Relaxed point defects in MgBeS2 (I-42d)

Each is one defect in a periodic cell, named by the atoms that it adds and removes. Nearby atoms may have rearranged, and its site needn't be the most stable one. Unless it was free, the lattice is the bulk crystal's, which may come from another functional.

Be in place of one S atom (Be13Mg12S23, charge +2), loosely relaxed in r2SCAN:
48
Lattice="2.6804 -8.0412 -5.0523 2.6804 8.0412 -5.0523 8.0412 -2.6804 5.0523" pbc="T T T"
Mg 5.328 0.208 -9.843
Mg 5.321 -2.686 -7.557
Be 8.079 -0.114 -7.374
S 4.076 1.107 -6.383
S 3.997 -4.298 -6.287
S 6.672 -1.102 -6.278
Be 5.332 0.022 -5.063
Be 5.27 -5.34 -5.035
Mg 7.97 -2.699 -4.952
Be 10.702 0.039 -5.01
Be 5.343 5.342 -5.028
S 11.793 -4.005 -3.77
S 4.266 -1.336 -3.824
S 9.63 -1.328 -3.786
S 6.443 1.35 -3.777
S 4.258 4.03 -3.779
S 6.335 -4.097 -3.744
Mg 2.618 -0.007 -2.707
Be 5.584 2.865 -2.726
Mg 2.744 -5.327 -2.575
Be 10.645 2.709 -2.559
Mg 8.023 -5.358 -2.512
Be 5.319 -2.66 -2.528
Be 10.707 -2.671 -2.529
Mg 8.072 0.03 -2.511
Mg 8.112 5.356 -2.38
S 9.359 -3.736 -1.275
S 6.697 -1.593 -1.308
S 9.398 1.665 -1.255
S 9.388 -9.062 -1.208
S 6.658 -6.932 -1.241
S 3.995 -3.73 -1.244
S 6.649 3.784 -1.229
S 1.4 -1.376 -1.068
S 3.784 1.365 -1.033
Mg 10.746 0.012 -0.075
Mg 5.36 -5.312 0.023
Mg 10.696 -5.337 -0.038
Be 8.036 -2.645 -0.034
Mg 5.505 -0.017 0.036
Be 8.053 2.704 0.016
Be 2.588 0.116 0.14
S 9.105 -1.276 1.202
S 9.132 -6.642 1.301
S 6.954 -3.958 1.28
S 3.745 -1.283 1.304
S 6.977 1.382 1.293
Be 8.041 0.013 2.532

Be in place of one S atom (Be13Mg12S23, charge +4), loosely relaxed in r2SCAN:
48
Lattice="2.6804 -8.0412 -5.0523 2.6804 8.0412 -5.0523 8.0412 -2.6804 5.0523" pbc="T T T"
Mg 5.295 -2.706 -7.67
Mg 5.005 2.915 -7.257
Be 8.213 -0.354 -7.24
S 3.926 -4.298 -6.321
S 6.584 -1.108 -6.346
S 3.954 1.037 -6.275
Be 5.518 -5.088 -5.433
Mg 2.655 -2.693 -4.974
Mg 7.968 -2.543 -4.968
Be 5.311 0.003 -5.024
Mg 7.982 2.649 -4.965
Be 5.296 5.32 -5.048
Be 10.651 -0.035 -4.943
S 6.533 -4.255 -3.89
S 4.206 3.976 -3.852
S 4.298 -1.393 -3.773
S 6.397 1.296 -3.772
S 11.658 -4.074 -3.732
S 9.596 -1.349 -3.707
Be 5.324 2.675 -2.69
Mg 2.599 -0.096 -2.629
Mg 7.945 5.398 -2.572
Be 10.632 -2.701 -2.463
Mg 8.006 0.015 -2.481
Be 10.644 2.67 -2.511
Be 5.261 -2.591 -2.403
Mg 8.031 -5.436 -2.237
S 6.71 -1.672 -1.273
S 1.333 -1.628 -1.268
S 4.018 1.567 -1.301
S 9.285 -9.141 -1.209
S 6.603 -7.023 -1.169
S 4.03 -3.788 -1.235
S 9.354 -3.782 -1.158
S 9.321 1.614 -1.222
S 6.549 3.774 -1.247
Mg 10.364 5.038 -0.258
Mg 5.31 -0.203 -0.031
Mg 10.589 -0.054 0.016
Be 5.344 2.619 0.041
Be 8.007 2.673 -0.002
Be 7.973 -2.747 0.058
S 6.694 1.423 1.141
S 9.034 -6.681 1.262
S 6.869 -4.024 1.335
S 9.024 -1.362 1.304
S 3.632 -1.321 1.266
Be 8.055 -0.218 2.68

Be in place of one S atom (Be13Mg12S23, charge -2), loosely relaxed in r2SCAN:
48
Lattice="2.6804 -8.0412 -5.0523 2.6804 8.0412 -5.0523 8.0412 -2.6804 5.0523" pbc="T T T"
Mg 5.369 -2.64 -7.577
Be 7.942 0.176 -7.087
S 3.999 -4.235 -6.36
S 4.056 1.012 -6.309
S 6.678 -1.167 -6.12
Be 5.455 -5.431 -5.13
Mg 2.831 -7.882 -4.968
Mg 8.132 -2.702 -4.959
Be 5.289 -0.044 -4.972
Be 10.885 -0.056 -4.863
Be 5.023 -7.081 -3.905
S 4.267 4.087 -3.875
S 11.821 -4.023 -3.829
S 6.375 -3.841 -3.836
S 6.464 1.354 -3.817
S 9.701 -1.387 -3.672
S 4.137 -1.292 -3.716
Mg 7.379 -5.746 -2.829
Mg 3.207 -5.884 -2.661
Be 5.427 2.784 -2.669
Be 10.708 -2.801 -2.452
Be 5.29 -2.625 -2.51
Mg 8.016 -0.023 -2.536
Mg 2.576 0.136 -2.455
S 4.104 1.764 -1.495
S 6.744 3.876 -1.363
S 9.381 -9.105 -1.304
S 9.261 -3.864 -1.312
S 4.013 -3.798 -1.274
S 1.281 -1.585 -1.318
S 9.351 1.592 -1.292
S 6.612 -1.53 -1.219
S 6.791 -7.038 -0.89
Be 8.03 -2.693 -0.053
Be 2.615 -2.646 -0.102
Mg 10.768 -0.007 -0.092
Mg 5.2 0.155 -0.068
Mg 10.636 -5.387 0.004
Mg 5.379 -5.321 0.02
Be 8.025 2.728 -0.034
S 9.088 -1.266 1.192
S 3.507 -1.095 1.19
S 6.838 1.424 1.223
S 6.951 -3.98 1.278
S 9.3 -6.829 1.438
Mg 5.3 -2.497 2.397
Be 8.073 -5.412 2.504
Be 7.99 0.089 2.486

Be in place of one S atom (Be13Mg12S23, charge -4), loosely relaxed in r2SCAN:
48
Lattice="2.6804 -8.0412 -5.0523 2.6804 8.0412 -5.0523 8.0412 -2.6804 5.0523" pbc="T T T"
Mg 5.411 -2.629 -7.672
S 3.946 -4.066 -6.428
S 4.05 1.037 -6.368
S 6.671 -1.127 -6.263
Be 5.33 -5.141 -5.128
Mg 8.142 -2.639 -5.119
Mg 2.704 2.554 -5.062
Be 5.277 -0.041 -5.021
Be 10.821 -0.043 -4.971
Mg 2.965 -7.966 -4.868
Be 4.879 -6.831 -4.131
S 11.805 -4.028 -3.859
S 4.28 3.992 -3.901
S 6.45 -3.691 -3.826
S 6.496 1.327 -3.84
S 9.664 -1.36 -3.726
S 4.115 -1.166 -3.629
Mg 3.195 -5.641 -2.917
Mg 7.57 -5.512 -2.732
Be 5.506 2.79 -2.671
Be 5.354 -8.091 -2.603
Be 10.713 -2.764 -2.505
Be 5.319 -2.525 -2.477
Mg 7.94 -0.094 -2.48
Be 10.772 2.501 -2.53
Mg 2.407 0.37 -1.864
S 4.166 1.965 -1.447
S 4.049 -3.825 -1.338
S 9.257 -3.813 -1.325
S 1.27 -1.755 -1.289
S 9.345 1.475 -1.251
S 6.828 3.793 -1.301
S 9.44 -9.143 -1.235
S 6.746 -7.093 -1.103
S 6.558 -1.492 -1.091
Mg 5.38 -5.407 -0.077
Be 2.693 -2.766 -0.086
Be 7.997 -2.667 -0.024
Be 8.004 2.625 0.017
Mg 10.668 -5.263 0.07
Mg 4.585 0.342 0.311
S 7.025 -4.146 1.228
S 6.79 1.362 1.238
S 9.246 -6.818 1.329
S 9.075 -1.324 1.309
S 3.794 -1.683 1.375
Mg 5.574 -2.733 2.526
Be 7.952 0.093 2.511

Be in place of one S atom (Be13Mg12S23, charge +3, atomic moments summing to 0.2 μB), loosely relaxed in r2SCAN:
48
Lattice="2.6804 -8.0412 -5.0523 2.6804 8.0412 -5.0523 8.0412 -2.6804 5.0523" pbc="T T T"
Mg 5.334 0.035 -9.974
Mg 5.266 -2.708 -7.667
Mg 5.31 2.6 -7.649
Be 8.164 -0.316 -7.314
S 3.918 -4.282 -6.331
S 6.576 -1.116 -6.345
S 3.981 1.052 -6.319
Be 5.368 -5.224 -5.289
Be 5.267 5.299 -5.075
Be 7.976 -5.416 -5.008
Mg 7.958 -2.545 -4.986
Be 5.287 0.001 -5.045
Mg 7.946 2.665 -4.992
Be 10.664 -0.012 -4.945
S 6.518 -4.252 -3.884
S 11.701 -4.021 -3.789
S 4.261 -1.385 -3.776
S 6.372 1.296 -3.77
S 4.187 3.978 -3.829
S 9.587 -1.349 -3.718
Be 5.283 2.664 -2.674
Mg 2.553 -0.1 -2.611
Be 10.66 -2.711 -2.483
Mg 7.989 0.008 -2.491
Be 10.649 2.693 -2.467
Mg 8.026 5.357 -2.487
Be 5.216 -2.604 -2.397
Mg 8.003 -5.428 -2.232
S 3.959 -3.832 -1.3
S 6.679 -1.672 -1.279
S 3.975 1.548 -1.263
S 9.317 -9.136 -1.187
S 6.585 -7.028 -1.175
S 9.356 -3.777 -1.176
S 1.273 -1.566 -1.194
S 9.293 1.616 -1.24
S 6.523 3.762 -1.242
Mg 10.645 -0.024 -0.063
Be 7.974 -2.733 0.047
Mg 5.289 -0.207 -0.002
Be 8.02 2.703 -0.012
Mg 10.661 -5.391 0.082
S 6.688 1.446 1.145
S 9.052 -6.703 1.324
S 6.88 -4.043 1.299
S 3.673 -1.406 1.297
S 9.039 -1.327 1.265
Be 8.048 -0.198 2.671

Be in place of one S atom (Be13Mg12S23, charge +1, atomic moments summing to 0.4 μB), relaxed in r2SCAN:
48
Lattice="2.6804 -8.0412 -5.0523 2.6804 8.0412 -5.0523 8.0412 -2.6804 5.0523" pbc="T T T"
Mg 5.46 0.3 -9.687
Mg 5.327 -2.659 -7.596
Be 7.969 -0.142 -7.553
S 4.115 1.146 -6.457
S 4 -4.229 -6.326
S 6.658 -1.122 -6.275
Be 5.317 0.031 -5.107
Mg 7.954 -2.702 -4.973
Be 5.376 5.313 -5.031
Be 5.044 -5.311 -4.863
S 11.804 -3.972 -3.809
S 4.241 -1.279 -3.806
S 9.617 -1.317 -3.816
S 6.455 1.359 -3.807
S 4.259 4.004 -3.784
S 6.318 -4.047 -3.729
Mg 2.861 -5.296 -2.764
Be 5.633 2.891 -2.767
Be 10.72 -2.646 -2.558
Mg 2.61 0.018 -2.599
Be 10.643 2.691 -2.577
Mg 7.996 -5.349 -2.524
Be 5.32 -2.624 -2.518
Mg 8.062 0.033 -2.527
Mg 8.18 5.317 -2.311
S 6.625 -6.975 -1.329
S 3.994 -3.728 -1.272
S 9.358 -3.714 -1.3
S 6.697 -1.556 -1.287
S 9.398 1.646 -1.258
S 9.441 -9.067 -1.174
S 6.648 3.754 -1.216
S 1.386 -1.411 -1.034
S 3.654 1.341 -0.831
Mg 10.774 -0.014 -0.103
Be 8.008 -7.989 -0.01
Mg 5.378 -5.323 -0.049
Mg 10.691 -5.309 -0.042
Be 8.049 -2.632 -0.029
Be 8.063 2.694 0.022
Mg 5.462 -0.033 0.095
Be 2.609 -0.061 0.296
S 9.127 -1.273 1.214
S 9.095 -6.62 1.266
S 6.96 -3.971 1.264
S 6.973 1.386 1.298
S 3.845 -1.457 1.35
Be 8.049 0.036 2.549

Be in place of one S atom (Be13Mg12S23, charge -1, atomic moments summing to 0.4 μB), loosely relaxed in r2SCAN:
48
Lattice="2.6804 -8.0412 -5.0523 2.6804 8.0412 -5.0523 8.0412 -2.6804 5.0523" pbc="T T T"
Mg 5.372 -2.597 -7.599
Be 7.881 0.17 -7.103
S 4 -4.216 -6.389
S 4.067 1.029 -6.308
S 6.68 -1.181 -6.091
Be 5.275 -5.459 -5.197
Mg 2.731 -7.911 -5.118
Mg 2.738 2.695 -5.135
Mg 2.655 -2.732 -4.992
Be 5.299 -0.046 -4.964
Mg 8.051 -2.776 -4.923
Be 10.817 -0.036 -4.938
Be 4.798 -7.159 -3.937
S 11.818 -3.988 -3.853
S 6.365 -4.08 -3.762
S 6.444 1.35 -3.788
S 4.273 4.1 -3.843
S 9.664 -1.389 -3.724
S 4.197 -1.336 -3.705
Mg 3.15 -5.818 -2.621
Be 5.393 2.767 -2.615
Mg 7.949 -5.413 -2.49
Be 5.315 -2.704 -2.5
Be 10.751 -2.735 -2.495
Mg 8.028 -0.02 -2.541
Mg 2.605 0.087 -2.477
S 9.338 -9.08 -1.358
S 4.058 1.719 -1.414
S 1.275 -1.603 -1.348
S 9.359 1.593 -1.299
S 6.72 3.867 -1.346
S 3.989 -3.78 -1.247
S 9.359 -3.813 -1.249
S 6.654 -1.576 -1.243
S 6.775 -6.973 -1.029
Be 2.602 -2.619 -0.09
Mg 5.286 0.114 -0.088
Be 8.044 2.742 -0.062
Mg 5.351 -5.328 0.022
Be 8.028 -2.675 -0.01
S 9.113 -1.277 1.201
S 3.486 -1.002 1.177
S 6.904 1.409 1.194
S 6.939 -3.983 1.274
S 9.269 -6.851 1.39
Mg 5.246 -2.509 2.392
Be 8.06 -5.426 2.483
Be 8.013 0.072 2.463

Be in place of one S atom (Be13Mg12S23, charge -3, atomic moments summing to 0.4 μB), loosely relaxed in r2SCAN:
48
Lattice="2.6804 -8.0412 -5.0523 2.6804 8.0412 -5.0523 8.0412 -2.6804 5.0523" pbc="T T T"
Mg 5.41 -2.585 -7.687
Be 8.051 -0.006 -7.493
S 3.988 -4.159 -6.509
S 4.013 1.036 -6.276
S 6.706 -1.148 -6.225
Be 5.277 -5.388 -5.288
Mg 2.711 -2.758 -5.001
Mg 8.095 -2.697 -5.02
Be 5.345 -0.052 -5.032
Mg 2.956 -7.759 -4.881
Be 10.831 -0.048 -4.943
S 11.811 -3.984 -3.875
S 4.279 4.03 -3.895
Be 4.74 -6.647 -3.78
S 6.461 -3.962 -3.813
S 6.505 1.325 -3.847
S 9.665 -1.365 -3.708
S 4.239 -1.331 -3.743
Mg 2.907 -5.633 -2.661
Be 5.445 2.736 -2.675
Mg 7.937 -5.354 -2.472
Be 5.396 -2.663 -2.493
Be 10.752 -2.748 -2.507
Mg 7.974 -0.055 -2.464
Mg 2.616 0.058 -2.49
Be 10.75 2.636 -2.516
S 4.046 1.754 -1.566
S 9.426 -9.131 -1.271
S 4.003 -3.782 -1.311
S 1.31 -1.572 -1.258
S 9.355 1.569 -1.251
S 6.737 3.787 -1.316
S 9.396 -3.826 -1.237
S 6.643 -1.59 -1.197
S 6.834 -7.071 -1.121
Mg 5.354 -5.431 -0.17
Be 2.701 -2.686 -0.057
Be 7.992 -2.693 -0.056
Mg 10.715 -0.037 -0.015
Be 7.98 2.675 0.003
Mg 4.339 0.61 0.523
S 6.98 -4.124 1.202
S 9.054 -1.328 1.223
S 6.77 1.358 1.194
S 3.769 -1.557 1.349
S 9.208 -6.772 1.384
Mg 5.497 -2.713 2.496
Be 7.935 0.067 2.45

One Mg vacancy (Be24Mg23S48, charge -2), relaxed in r2SCAN:
95
Lattice="-8.0412 -8.0412 -5.0523 8.0412 -8.0412 -5.0523 5.3608 -5.3608 10.1047" pbc="T T T"
Mg 0.018 -13.518 -7.743
S 1.304 -11.837 -6.377
S 1.362 -17.165 -6.332
S -3.988 -11.826 -6.321
Be 0.014 -16.091 -5.088
Mg -2.643 -13.42 -5.085
Mg 2.667 -13.416 -5.111
Be 0.013 -10.737 -5.086
Be 5.363 -10.692 -5.004
S 6.408 -9.349 -3.857
S -6.394 -6.749 -3.859
S 4.284 -17.407 -3.793
S 1.085 -14.74 -3.802
S -1.074 -12.062 -3.796
S 4.248 -12.099 -3.796
S -4.256 -9.405 -3.804
S 1.095 -9.391 -3.804
S -1.081 -6.705 -3.793
S 4.275 -6.679 -3.807
Mg 8.038 -10.605 -2.672
Be 5.384 -8.087 -2.602
Be -5.365 -8.003 -2.593
Mg 2.688 -16.076 -2.53
Be 0.007 -13.404 -2.53
Be 5.37 -13.39 -2.519
Mg -2.676 -10.72 -2.531
Mg 2.694 -10.728 -2.532
Be 0.009 -8.048 -2.533
Mg -2.678 -5.352 -2.525
Mg 2.692 -5.354 -2.535
S -1.336 -14.479 -1.258
S 1.337 -12.312 -1.26
S 6.757 -12.288 -1.308
S -1.322 -9.133 -1.26
S 4.005 -9.112 -1.269
S -3.991 -6.968 -1.274
S 6.714 -6.979 -1.295
S 1.341 -6.95 -1.266
S -1.353 -3.773 -1.251
S 4.062 -19.801 -1.198
S 4.026 -14.482 -1.244
Be 2.716 -18.754 -0.057
Mg 5.385 -10.714 -0.062
Be 2.657 -2.68 -0.054
Mg 5.373 -16.097 -0.001
Be -2.675 -13.393 0.031
Be 2.673 -13.396 0.02
Be 8.07 -13.373 -0.001
Mg -0.001 -10.733 0.034
Mg 10.719 -10.721 0.016
Be -2.674 -8.037 0.004
Be 2.683 -8.039 -0.002
Mg 0.001 -5.344 0.007
Mg -0.004 -16.055 0.051
S 6.963 -14.727 1.242
S 3.79 -12.043 1.246
S 6.965 -9.39 1.243
S 3.754 -17.397 1.26
S 1.572 -14.688 1.312
S -1.603 -12.053 1.288
S 9.167 -12.086 1.309
S 1.601 -9.37 1.272
S -1.585 -6.701 1.274
S 3.787 -6.698 1.257
S 1.617 -4.034 1.265
Be 2.678 -16.071 2.52
Be 8.041 -16.081 2.518
Mg 5.369 -13.398 2.515
Be 2.694 -10.719 2.525
Be 8.063 -10.716 2.522
Mg 0.007 -8.035 2.549
Mg 5.383 -8.044 2.52
Be 2.694 -5.352 2.525
Be -2.726 -10.731 2.593
Mg -0.114 -13.413 2.676
Mg 10.838 -13.384 2.671
S 4.027 -14.987 3.786
S 9.365 -15.009 3.786
S 1.363 -11.791 3.779
S 6.705 -11.802 3.78
S -1.314 -9.63 3.801
S 4.028 -9.623 3.792
S 9.355 -9.591 3.791
S 1.366 -6.44 3.793
S 4.033 -4.271 3.798
Mg 2.669 -13.402 5.049
Mg 8.061 -13.394 5.045
Be 0.005 -10.754 5.104
Be 5.37 -10.721 5.051
Mg 2.711 -8.011 5.083
S 1.113 -9.354 6.313
S 6.438 -9.395 6.316
S 4.306 -6.695 6.344
Be 5.414 -8.023 7.652
S 6.669 -6.995 8.912
